Relaxed surfaces of Ga4Bi3As (P-43m)

Miller indices refer to the conventional cell with roughly a = 6.3 Å. A slab's termination, or an adsorbate's site, needn't be the most stable one. Unless it was free, the lattice is the bulk crystal's, which may come from another functional.

A (110) slab with H added as an adsorbate (2 As, 6 Bi, 8 Ga and 1 H atoms), relaxed in RPBE with the first 8 atoms held:
17
Lattice="6.3513 0 0 0 8.9821 0 0 0 21.314" pbc="T T F"
Bi 3.438 2.344 5.855
Bi 3.438 6.638 5.855
Ga 2.193 0 6.647
Ga 1.945 4.491 6.755
Bi 0 0 8.343
Ga 4.846 2.363 8.343
As 0 4.491 8.343
Ga 4.846 6.619 8.343
Ga 1.338 4.491 10.545
Bi 3.134 2.317 10.597
Bi 3.134 6.665 10.597
Ga 1.57 0 10.664
Ga 5.155 2.383 12.484
Ga 5.155 6.599 12.484
As 6.186 0 12.592
Bi 0.402 4.491 13.276
H 0.783 0 13.803

A (110) slab with H added as an adsorbate (2 As, 6 Bi, 8 Ga and 1 H atoms), relaxed in RPBE with the first 8 atoms held:
17
Lattice="6.3513 0 0 0 8.9821 0 0 0 21.314" pbc="T T F"
Bi 3.438 2.344 5.855
Bi 3.438 6.638 5.855
Ga 2.193 0 6.647
Ga 1.945 4.491 6.755
Bi 0 0 8.343
Ga 4.846 2.363 8.343
As 0 4.491 8.343
Ga 4.846 6.619 8.343
Ga 1.369 4.442 10.536
Bi 3.163 6.718 10.601
Ga 1.487 0.087 10.743
Bi 3.293 2.307 10.672
Ga 5.353 6.857 12.353
Ga 4.984 2.001 12.941
As 0.209 8.978 12.886
Bi 0.22 4.421 13.057
H 4.064 1.914 14.234

A (311) slab (6 As, 18 Bi and 24 Ga atoms), relaxed in r2SCAN+rVV10 with the first 20 atoms held:
48
Lattice="8.6963 0 0 4.3481 14.4211 0 0 0 25.4862" pbc="T T F"
Ga 8.696 11.868 10.742
Ga 4.348 11.66 10.84
Ga 2.059 4.623 10.938
Ga 6.637 4.623 10.938
Bi 4.348 5.244 12.255
As 8.696 5.244 12.255
Bi 6.522 12.455 12.255
Bi 10.87 12.455 12.255
Ga 4.348 7.935 12.596
Ga 8.696 7.727 12.694
Ga 2.289 0.69 12.792
Ga 6.407 0.69 12.792
As 4.348 1.311 14.109
Bi 8.696 1.311 14.109
Bi 6.522 8.522 14.109
Bi 10.87 8.522 14.109
Ga 8.696 4.002 14.45
Ga 4.348 3.794 14.548
Ga 6.407 11.178 14.646
Ga 10.985 11.178 14.646
Ga 4.348 0.897 8.144
Ga 6.625 11.029 8.261
Ga 10.768 11.029 8.261
Bi 4.348 12.783 8.303
As 8.696 12.487 8.367
Bi 2.789 5.955 8.495
Bi 5.907 5.955 8.495
Ga 6.291 8.612 9.118
Ga 11.102 8.612 9.118
Ga 8.696 0.829 9.691
Bi 2.421 1.909 10.32
Bi 6.276 1.909 10.32
Bi 8.696 9.107 10.425
As 4.348 9.247 10.551
As 4.348 12.078 15.839
Bi 2.179 4.473 16.031
Bi 6.518 4.473 16.031
Bi 8.696 12.315 15.986
Ga 4.348 0.929 16.554
Ga 6.551 7.256 16.575
Ga 10.842 7.256 16.575
Ga 8.696 1.353 16.795
Ga 4.348 10.101 17.059
Ga 8.696 9.992 17.247
As 8.696 7.749 17.867
Bi 2.295 2.102 18.018
Bi 6.401 2.102 18.018
Bi 4.348 7.817 18.28

A (310) slab (12 As, 36 Bi and 48 Ga atoms), relaxed in r2SCAN+rVV10:
96
Lattice="12.2984 0 0 0 19.4454 0 0 0 26.1273" pbc="T T F"
Bi 11.673 16.927 7.33
As 11.878 7.334 7.483
Bi 10.014 5.252 7.715
Bi 3.204 4.898 7.76
Bi 9.273 15.097 8.009
Bi 3.015 14.19 8.108
Ga 1.407 3.111 8.286
Ga 8.817 1.922 8.646
Ga 10.934 19.214 8.631
Ga 11.171 9.312 8.725
Bi 0.031 11.799 8.855
Ga 3.763 11.559 9.016
Bi 6.484 12.053 9.028
Ga 5.682 18.67 9.024
As 6.222 1.71 9.112
Ga 1.394 6.731 9.055
Ga 1.206 15.985 9.268
Ga 7.452 16.769 9.323
As 12.187 1.794 9.52
Ga 8.299 6.417 9.471
Ga 4.658 3.623 9.839
Bi 3.001 18.165 9.827
Bi 2.852 8.957 9.948
Ga 10.612 13.689 10.027
Ga 10.823 3.975 10.067
Ga 4.868 13.992 10.134
Bi 8.961 8.903 10.208
Bi 9.095 18.572 10.509
Bi 6.051 5.807 10.875
Ga 1.661 0.784 11.07
Ga 1.1 10.685 11.147
Ga 7.475 1.225 11.225
As 12.154 15.315 11.225
As 6.19 15.75 11.232
Bi 0.037 5.917 11.282
Ga 7.259 10.821 11.307
Ga 4.514 7.957 11.905
Bi 3.082 12.562 11.926
Bi 3.084 2.913 11.968
Ga 4.537 17.421 12.029
Bi 9.155 3.15 12.117
Bi 9.207 12.596 12.133
Ga 10.892 17.218 12.134
Ga 10.662 7.969 12.154
Ga 7.653 14.672 12.916
As 5.955 9.652 13.045
Ga 1.319 14.37 12.992
Bi 12.2 19.415 12.977
Bi 6.051 0.031 13.15
Ga 7.468 5.076 13.135
As 12.104 9.793 13.082
Ga 1.503 4.774 13.211
Ga 4.743 2.228 13.993
Bi 3.058 6.849 13.994
Ga 4.513 11.477 13.974
Bi 3.006 16.296 14.01
Ga 10.687 2.024 14.098
Bi 9.231 6.884 14.201
Ga 10.663 11.488 14.222
Bi 9.233 16.532 14.159
Ga 1.11 8.625 14.82
Bi 6.186 13.528 14.845
As 0.04 3.696 14.896
As 6.005 4.13 14.902
Ga 1.326 18.221 14.902
Ga 7.25 8.761 14.98
Ga 7.81 18.661 15.057
Bi 12.2 13.639 15.252
Bi 2.945 0.874 15.618
Bi 2.812 10.543 15.919
Ga 11.017 5.453 15.993
Ga 4.463 5.756 16.101
Ga 4.674 15.471 16.061
Bi 9.001 10.489 16.18
Bi 9.15 1.281 16.3
Ga 10.807 15.822 16.288
As 6.038 17.652 16.608
Ga 2.149 13.028 16.656
Ga 1.303 2.677 16.804
Ga 7.355 3.46 16.86
As 0.072 17.735 17.015
Ga 11.832 0.775 17.103
Bi 0.335 7.393 17.099
Ga 9.912 7.886 17.111
Ga 7.543 12.715 17.072
Bi 6.18 7.647 17.272
Ga 5.021 10.133 17.402
Ga 4.785 0.231 17.496
Ga 2.668 17.523 17.481
Ga 7.557 16.334 17.841
Bi 9.164 5.255 18.019
Bi 3.124 4.349 18.118
Bi 3.865 14.193 18.412
Bi 9.353 14.548 18.367
As 5.729 12.111 18.644
Bi 5.524 2.519 18.797
